Relaxed surfaces of Y2Zr6N7 (Fm-3m)

Miller indices refer to the conventional cell with roughly a = 9.2 Å. A slab's termination, or an adsorbate's site, needn't be the most stable one. Unless it was free, the lattice is the bulk crystal's, which may come from another functional.

A (100) slab (21 N, 6 Y and 18 Zr atoms), relaxed in PBEsol with the first 15 atoms held:
45
Lattice="6.549 0 0 0 6.549 0 0 0 26.9563" pbc="T T F"
N 0 0 12.281
N 3.275 0 12.281
Zr 1.581 1.581 12.281
Zr 4.968 1.581 12.281
N 0 3.275 12.281
Zr 1.581 4.968 12.281
Zr 4.968 4.968 12.281
Zr 0 0 14.517
Y 3.275 0 14.596
N 1.637 1.637 14.596
N 4.912 1.637 14.596
Y 0 3.275 14.596
N 1.637 4.912 14.596
N 4.912 4.912 14.596
Zr 3.275 3.275 14.675
N 3.275 0 7.579
N 0 3.275 7.579
N 3.275 3.275 7.656
Zr 1.709 1.709 7.782
Zr 4.84 1.709 7.782
Zr 1.709 4.84 7.782
Zr 4.84 4.84 7.782
N 1.631 1.631 9.943
N 4.918 1.631 9.943
Zr 3.275 3.275 9.936
N 1.631 4.918 9.943
N 4.918 4.918 9.943
Zr 0 0 10.045
Y 3.275 0 9.988
Y 0 3.275 9.988
Zr 1.682 1.682 16.889
Zr 4.867 1.682 16.889
N 3.275 3.275 16.897
Zr 1.682 4.867 16.889
Zr 4.867 4.867 16.889
N 3.275 0 16.961
N 0 3.275 16.961
Zr 0 0 18.984
Zr 3.275 3.275 19.032
N 1.63 1.63 19.16
N 4.919 1.63 19.16
N 1.63 4.919 19.16
N 4.919 4.919 19.16
Y 3.275 0 19.285
Y 0 3.275 19.285
